Relaxed structures: P4/mmm TiAl(001) on P6/mmm TaB2(10-12)

5 cells of TiAl(001) on 2 of TaB2(10-12), with [2-10] along [1-210]; the film is strained by +0.1% and −1.8% in the plane and +1.0% along its normal. The learned potential PET-MAD placed the film on the substrate, for up to three pairs of terminations. DFT then relaxed up to 6 Å on each side of the interface, with the rest of the substrate held and the rest of the film rigid, and the same atoms of each slab alone.

The interface (15 Al, 32 B, 16 Ta and 15 Ti atoms), relaxed in r2SCAN+rVV10:
78
Lattice="6.1639 0 0 0 6.2812 0 0 0 35.84" pbc="T T F"
Ta 3.08 0.583 6.875
Ta 6.162 0.583 6.875
B 0.001 4.513 7.221
B 3.083 4.513 7.221
B 1.541 5.202 7.385
B 4.623 5.202 7.385
Ta 1.542 2.939 8.148
Ta 4.624 2.939 8.148
B 1.541 0.521 8.588
B 4.623 0.521 8.588
B 0 1.305 9.036
B 3.082 1.305 9.036
Ta 0.001 5.213 9.519
Ta 3.083 5.213 9.519
B 0 2.84 9.979
B 3.082 2.84 9.979
B 1.541 3.607 10.436
B 4.623 3.607 10.436
Ta 1.542 1.223 10.889
Ta 4.624 1.223 10.889
B 1.541 5.125 11.369
B 4.623 5.125 11.369
B 0 5.874 11.837
B 3.082 5.874 11.837
Ta 0.007 3.498 12.317
Ta 3.081 3.497 12.316
B 0 1.123 12.771
B 3.085 1.119 12.761
B 1.538 1.876 13.246
B 4.625 1.878 13.24
Ta 1.549 5.781 13.693
Ta 4.624 5.777 13.697
B 1.546 3.405 14.187
B 4.629 3.405 14.177
B 0.007 4.165 14.655
B 3.087 4.163 14.651
Ta 3.089 1.761 15.083
Ta 6.155 1.786 15.112
B 0.004 5.695 15.606
B 3.087 5.682 15.633
B 1.537 0.143 16.088
B 4.621 0.159 16.101
Ta 4.647 4.073 16.428
Ta 1.561 4.054 16.457
B 1.522 1.666 16.952
B 4.611 1.702 17.047
B 3.043 2.408 17.344
B 6.159 2.515 17.499
Ti 6.124 0.207 17.841
Ti 3.081 0.126 17.914
Ti 4.321 3.025 19.02
Ti 1.621 2.114 19.131
Ti 0.527 4.359 19.064
Al 1.105 0.084 20.865
Al 3.577 1.27 20.911
Al 4.809 5.161 20.858
Al 2.43 3.895 20.976
Al 6.016 2.568 21.053
Ti 1.71 1.931 22.916
Ti 0.535 4.53 22.909
Ti 5.407 0.691 23.013
Ti 4.206 3.221 22.955
Ti 3.003 5.736 22.981
Al 1.123 0.081 24.99
Al 3.588 1.337 24.99
Al 6.054 2.593 24.99
Al 2.355 3.849 24.99
Al 4.821 5.106 24.99
Ti 5.438 0.708 27.05
Ti 1.739 1.964 27.05
Ti 4.205 3.22 27.05
Ti 0.507 4.476 27.05
Ti 2.972 5.733 27.05
Al 1.122 0.08 28.995
Al 3.587 1.336 28.995
Al 6.053 2.592 28.995
Al 2.354 3.848 28.995
Al 4.82 5.104 28.995

The strained slab of P4/mmm TiAl(001) alone (15 Al and 15 Ti atoms), relaxed in r2SCAN+rVV10:
30
Lattice="6.1639 0 0 0 6.2812 0 0 0 23.04" pbc="T T F"
Ti 5.464 0.702 6.481
Ti 1.766 1.958 6.481
Ti 4.231 3.215 6.481
Ti 0.533 4.471 6.481
Ti 2.998 5.727 6.481
Al 1.149 0.074 8.438
Al 3.615 1.33 8.438
Al 6.08 2.586 8.438
Al 2.382 3.843 8.438
Al 4.847 5.099 8.438
Ti 5.464 0.702 10.502
Ti 1.766 1.959 10.502
Ti 4.231 3.215 10.502
Ti 0.533 4.471 10.502
Ti 2.998 5.727 10.502
Al 1.149 0.075 12.522
Al 3.615 1.331 12.522
Al 6.08 2.587 12.522
Al 2.382 3.843 12.522
Al 4.848 5.1 12.522
Ti 5.465 0.702 14.583
Ti 1.766 1.958 14.583
Ti 4.232 3.214 14.583
Ti 0.533 4.47 14.583
Ti 2.999 5.727 14.583
Al 1.149 0.073 16.527
Al 3.614 1.33 16.527
Al 6.08 2.586 16.527
Al 2.381 3.842 16.527
Al 4.847 5.098 16.527

The interface (15 Al, 32 B, 16 Ta and 15 Ti atoms), relaxed in r2SCAN+rVV10:
78
Lattice="6.1639 0 0 0 6.2812 0 0 0 35.84" pbc="T T F"
B 0.003 4.449 6.734
B 3.084 4.449 6.734
B 1.543 5.237 6.987
B 4.625 5.237 6.987
Ta 1.542 2.974 7.564
Ta 4.624 2.974 7.564
B 1.542 0.523 7.788
B 4.624 0.523 7.788
B 0.001 1.267 8.24
B 3.083 1.267 8.24
Ta 0.001 5.211 8.92
Ta 3.083 5.211 8.92
B 0 2.789 9.349
B 3.082 2.789 9.349
B 1.541 3.577 9.812
B 4.623 3.577 9.812
Ta 1.542 1.198 10.245
Ta 4.624 1.198 10.245
B 1.541 5.116 10.747
B 4.623 5.116 10.747
B 0 5.878 11.205
B 3.082 5.878 11.205
Ta 0 3.489 11.658
Ta 3.082 3.489 11.658
B -0.001 1.114 12.133
B 3.083 1.115 12.135
B 1.541 1.868 12.599
B 4.622 1.867 12.604
Ta 1.541 5.763 13.06
Ta 4.625 5.763 13.062
B 1.541 3.388 13.539
B 4.623 3.39 13.547
B 3.086 4.128 14.035
B 6.16 4.124 14.034
Ta 0 1.774 14.455
Ta 3.079 1.778 14.463
B 3.087 5.656 14.91
B 6.162 5.652 14.908
B 1.544 0.147 15.364
B 4.625 0.146 15.378
Ta 1.539 4.038 15.88
Ta 4.619 4.03 15.921
B 1.535 1.702 16.367
B 4.623 1.711 16.357
B 0.001 2.445 16.946
B 3.046 2.467 16.944
Ta 0.018 0.096 17.081
Ta 3.093 0.126 17.087
Ti 4.56 2.139 18.635
Ti 0.156 4.111 18.733
Ti 2.904 4.245 18.651
Ti 1.495 1.736 18.758
Ti 4.867 6.113 19.4
Al 0.898 5.669 20.982
Al 3.221 0.839 21.071
Al 5.841 1.869 21.057
Al 2.017 3.215 21.061
Al 4.554 4.19 21.092
Ti 5.151 0.006 23.056
Ti 1.468 1.273 23.091
Ti 0.242 3.78 23.142
Ti 2.706 5.047 23.052
Ti 3.932 2.534 23.173
Al 3.315 0.643 25.131
Al 5.781 1.9 25.131
Al 2.083 3.156 25.131
Al 4.548 4.412 25.131
Al 0.85 5.668 25.131
Ti 5.165 0.014 27.192
Ti 1.467 1.27 27.192
Ti 3.932 2.527 27.192
Ti 0.234 3.783 27.192
Ti 2.699 5.039 27.192
Al 3.314 0.642 29.136
Al 5.78 1.898 29.136
Al 2.082 3.155 29.136
Al 4.547 4.411 29.136
Al 0.849 5.667 29.136
